Relaxed structures: Fm-3m Cu(111) on C2/m TaTe2(20-1)

19 cells of Cu(111) on 3 of TaTe2(20-1), with [5-3-2] along [010]; the film is strained by +1.6% and +0.1% in the plane and −0.4% along its normal. The learned potential PET-MAD placed the film on the substrate, for up to three pairs of terminations. DFT then relaxed up to 6 Å on each side of the interface, with the rest of the substrate held and the rest of the film rigid, and the same atoms of each slab alone.

The interface (Cu114Ta18Te36), relaxed in r2SCAN+rVV10:
168
Lattice="-11.0127 0 0 -5.5064 -9.6761 0 0 0 38.4" pbc="T T F"
Te -9.184 -1.117 7.622
Te -5.513 -1.117 7.622
Te -1.843 -1.117 7.622
Te -11.021 -4.197 7.664
Te -7.35 -4.197 7.664
Te -3.679 -4.197 7.664
Te -12.858 -7.528 8.123
Te -9.187 -7.528 8.123
Te -5.516 -7.528 8.123
Ta -11.017 -0.436 9.536
Ta -7.346 -0.436 9.536
Ta -3.675 -0.436 9.536
Ta -9.187 -3.215 9.59
Ta -5.516 -3.215 9.59
Ta -1.845 -3.215 9.59
Ta -11.021 -5.979 9.651
Ta -7.35 -5.979 9.651
Ta -3.679 -5.979 9.651
Te -14.694 -8.559 11.03
Te -11.023 -8.559 11.03
Te -7.353 -8.559 11.03
Te -11.018 -2.242 11.507
Te -7.347 -2.242 11.507
Te -3.676 -2.242 11.507
Te -12.855 -5.295 11.564
Te -9.184 -5.295 11.564
Te -5.513 -5.295 11.564
Te -12.813 -7.692 14.442
Te -9.197 -7.702 14.376
Te -5.474 -1.111 14.38
Te -1.898 -1.109 14.403
Te -5.568 -7.695 14.46
Te -9.181 -0.994 14.606
Te -3.675 -4.433 14.915
Te -11.036 -4.432 14.965
Te -7.38 -4.403 14.972
Ta -14.686 -6.961 16.31
Ta -10.946 -6.983 16.349
Ta -7.455 -6.95 16.333
Ta -9.237 -2.877 16.447
Ta -5.453 -2.862 16.409
Ta -1.867 -2.864 16.425
Ta -7.047 -0.082 16.393
Ta -3.722 -0.068 16.387
Ta -0.281 -0.126 16.39
Te -12.853 -5.448 17.92
Te -5.521 -5.423 17.879
Te -9.205 -5.412 17.978
Te -14.688 -8.82 18.183
Te -7.328 -2.171 18.295
Te -3.684 -2.164 18.344
Te -10.985 -8.713 18.413
Te -7.389 -8.697 18.351
Te -11.068 -2.162 18.373
Cu -12.235 -5.987 20.576
Cu -5.529 -5.502 20.557
Cu -9.844 -5.021 20.611
Cu -14.809 -9.553 20.715
Cu -12.488 -8.544 20.74
Cu -5.835 -8.036 20.724
Cu -10.176 -7.539 20.733
Cu -14.523 -7.044 20.668
Cu -7.859 -6.519 20.675
Cu -3.207 -4.498 20.689
Cu -7.549 -3.974 20.713
Cu -11.891 -3.48 20.715
Cu -5.235 -2.959 20.736
Cu -9.603 -2.447 20.737
Cu -8.127 -9.066 20.788
Cu -2.939 -1.944 20.789
Cu -7.284 -1.445 20.767
Cu -0.609 -0.942 20.761
Cu -4.971 -0.406 20.774
Cu -16.293 -9.399 22.736
Cu -13.964 -8.376 22.738
Cu -11.653 -7.34 22.718
Cu -4.975 -6.841 22.688
Cu -9.32 -6.351 22.716
Cu -13.669 -5.851 22.7
Cu -6.989 -5.334 22.687
Cu -11.337 -4.843 22.669
Cu -4.686 -4.326 22.693
Cu -9.04 -3.81 22.706
Cu -2.364 -3.313 22.735
Cu -8.772 -1.247 22.738
Cu -9.613 -8.889 22.764
Cu -7.294 -7.851 22.76
Cu -6.717 -2.793 22.759
Cu -11.076 -2.289 22.776
Cu -4.423 -1.759 22.776
Cu -2.091 -0.754 22.767
Cu -6.452 -0.236 22.76
Cu -4.128 -5.66 24.75
Cu -8.471 -5.15 24.746
Cu -12.818 -4.654 24.749
Cu -6.748 -9.222 24.774
Cu -11.097 -8.709 24.763
Cu -15.442 -8.198 24.757
Cu -8.771 -7.69 24.782
Cu -13.119 -7.186 24.767
Cu -6.442 -6.671 24.764
Cu -10.793 -6.167 24.759
Cu -6.158 -4.141 24.762
Cu -10.511 -3.64 24.762
Cu -3.846 -3.126 24.762
Cu -8.199 -2.607 24.764
Cu -1.533 -2.103 24.784
Cu -5.883 -1.586 24.789
Cu -10.228 -1.076 24.779
Cu -3.561 -0.57 24.792
Cu -7.916 -0.057 24.779
Cu -14.859 -9.563 26.808
Cu -8.194 -9.054 26.808
Cu -12.541 -8.544 26.808
Cu -5.875 -8.035 26.808
Cu -10.222 -7.526 26.808
Cu -14.569 -7.017 26.808
Cu -7.904 -6.507 26.808
Cu -12.251 -5.998 26.808
Cu -5.585 -5.489 26.808
Cu -9.932 -4.979 26.808
Cu -3.267 -4.47 26.808
Cu -7.614 -3.961 26.808
Cu -11.961 -3.452 26.808
Cu -5.296 -2.942 26.808
Cu -9.643 -2.433 26.808
Cu -2.977 -1.924 26.808
Cu -7.324 -1.415 26.808
Cu -0.659 -0.905 26.808
Cu -5.006 -0.396 26.808
Cu -16.323 -9.384 28.83
Cu -9.657 -8.875 28.83
Cu -14.004 -8.365 28.83
Cu -7.338 -7.856 28.83
Cu -11.686 -7.347 28.83
Cu -5.02 -6.837 28.83
Cu -9.367 -6.328 28.83
Cu -13.714 -5.819 28.83
Cu -7.049 -5.31 28.83
Cu -11.396 -4.8 28.83
Cu -4.73 -4.291 28.83
Cu -9.077 -3.782 28.83
Cu -2.412 -3.272 28.83
Cu -6.759 -2.763 28.83
Cu -11.106 -2.254 28.83
Cu -4.44 -1.745 28.83
Cu -8.787 -1.236 28.83
Cu -2.122 -0.726 28.83
Cu -6.469 -0.217 28.83
Cu -6.768 -9.212 30.845
Cu -11.116 -8.703 30.845
Cu -15.463 -8.193 30.845
Cu -8.797 -7.684 30.845
Cu -13.144 -7.175 30.845
Cu -6.479 -6.665 30.845
Cu -10.826 -6.156 30.845
Cu -4.16 -5.647 30.845
Cu -8.507 -5.138 30.845
Cu -12.854 -4.628 30.845
Cu -6.189 -4.119 30.845
Cu -10.536 -3.61 30.845
Cu -3.87 -3.101 30.845
Cu -8.217 -2.591 30.845
Cu -1.552 -2.082 30.845
Cu -5.899 -1.573 30.845
Cu -10.246 -1.064 30.845
Cu -3.58 -0.554 30.845
Cu -7.928 -0.045 30.845

The strained slab of Fm-3m Cu(111) alone (Cu114), relaxed in r2SCAN+rVV10:
114
Lattice="-11.0127 0 0 -5.5064 -9.6761 0 0 0 24" pbc="T T F"
Cu -14.822 -9.569 6.953
Cu -8.156 -9.06 6.953
Cu -12.503 -8.55 6.953
Cu -5.838 -8.041 6.953
Cu -10.185 -7.532 6.953
Cu -14.532 -7.022 6.954
Cu -7.866 -6.513 6.954
Cu -12.214 -6.004 6.954
Cu -5.548 -5.494 6.952
Cu -9.895 -4.985 6.954
Cu -3.23 -4.476 6.953
Cu -7.577 -3.967 6.953
Cu -11.924 -3.457 6.954
Cu -5.259 -2.947 6.953
Cu -9.606 -2.439 6.953
Cu -2.94 -1.93 6.953
Cu -7.288 -1.42 6.953
Cu -0.621 -0.912 6.953
Cu -4.968 -0.402 6.953
Cu -16.288 -9.393 8.968
Cu -9.622 -8.883 8.968
Cu -13.969 -8.374 8.969
Cu -7.303 -7.865 8.969
Cu -11.65 -7.356 8.968
Cu -4.984 -6.846 8.968
Cu -9.33 -6.337 8.969
Cu -13.678 -5.827 8.968
Cu -7.013 -5.318 8.968
Cu -11.359 -4.809 8.968
Cu -4.694 -4.298 8.968
Cu -9.042 -3.79 8.968
Cu -2.376 -3.282 8.968
Cu -6.724 -2.771 8.968
Cu -11.071 -2.263 8.969
Cu -4.405 -1.753 8.968
Cu -8.753 -1.244 8.968
Cu -2.087 -0.735 8.968
Cu -6.435 -0.226 8.968
Cu -6.743 -9.217 10.99
Cu -11.091 -8.708 10.989
Cu -15.438 -8.198 10.989
Cu -8.772 -7.689 10.99
Cu -13.119 -7.179 10.99
Cu -6.453 -6.67 10.99
Cu -10.8 -6.161 10.99
Cu -4.134 -5.651 10.99
Cu -8.481 -5.142 10.99
Cu -12.827 -4.633 10.989
Cu -6.163 -4.123 10.99
Cu -10.51 -3.615 10.989
Cu -3.845 -3.105 10.99
Cu -8.193 -2.595 10.99
Cu -1.527 -2.087 10.99
Cu -5.874 -1.577 10.99
Cu -10.221 -1.068 10.989
Cu -3.556 -0.558 10.989
Cu -7.903 -0.05 10.989
Cu -14.874 -9.55 13.011
Cu -8.209 -9.041 13.011
Cu -12.556 -8.531 13.011
Cu -5.89 -8.022 13.011
Cu -10.237 -7.513 13.011
Cu -14.585 -7.004 13.011
Cu -7.919 -6.494 13.011
Cu -12.266 -5.985 13.011
Cu -5.601 -5.476 13.011
Cu -9.948 -4.967 13.011
Cu -3.282 -4.457 13.011
Cu -7.629 -3.948 13.011
Cu -11.976 -3.439 13.011
Cu -5.311 -2.929 13.011
Cu -9.658 -2.42 13.011
Cu -2.992 -1.911 13.011
Cu -7.339 -1.402 13.011
Cu -0.674 -0.892 13.011
Cu -5.021 -0.383 13.011
Cu -16.338 -9.371 15.033
Cu -9.672 -8.861 15.033
Cu -14.019 -8.352 15.033
Cu -7.354 -7.843 15.033
Cu -11.701 -7.334 15.033
Cu -5.035 -6.824 15.033
Cu -9.382 -6.315 15.033
Cu -13.729 -5.806 15.033
Cu -7.064 -5.297 15.033
Cu -11.411 -4.787 15.033
Cu -4.745 -4.278 15.033
Cu -9.092 -3.769 15.033
Cu -2.427 -3.26 15.033
Cu -6.774 -2.75 15.033
Cu -11.121 -2.241 15.033
Cu -4.455 -1.732 15.033
Cu -8.803 -1.223 15.033
Cu -2.137 -0.713 15.033
Cu -6.484 -0.204 15.033
Cu -6.783 -9.199 17.048
Cu -11.131 -8.69 17.048
Cu -15.478 -8.18 17.048
Cu -8.812 -7.671 17.048
Cu -13.159 -7.162 17.048
Cu -6.494 -6.653 17.048
Cu -10.841 -6.143 17.048
Cu -4.175 -5.634 17.048
Cu -8.522 -5.125 17.048
Cu -12.87 -4.615 17.048
Cu -6.204 -4.106 17.048
Cu -10.551 -3.597 17.048
Cu -3.885 -3.088 17.048
Cu -8.233 -2.578 17.048
Cu -1.567 -2.069 17.048
Cu -5.914 -1.56 17.048
Cu -10.261 -1.051 17.048
Cu -3.596 -0.541 17.048
Cu -7.943 -0.032 17.048
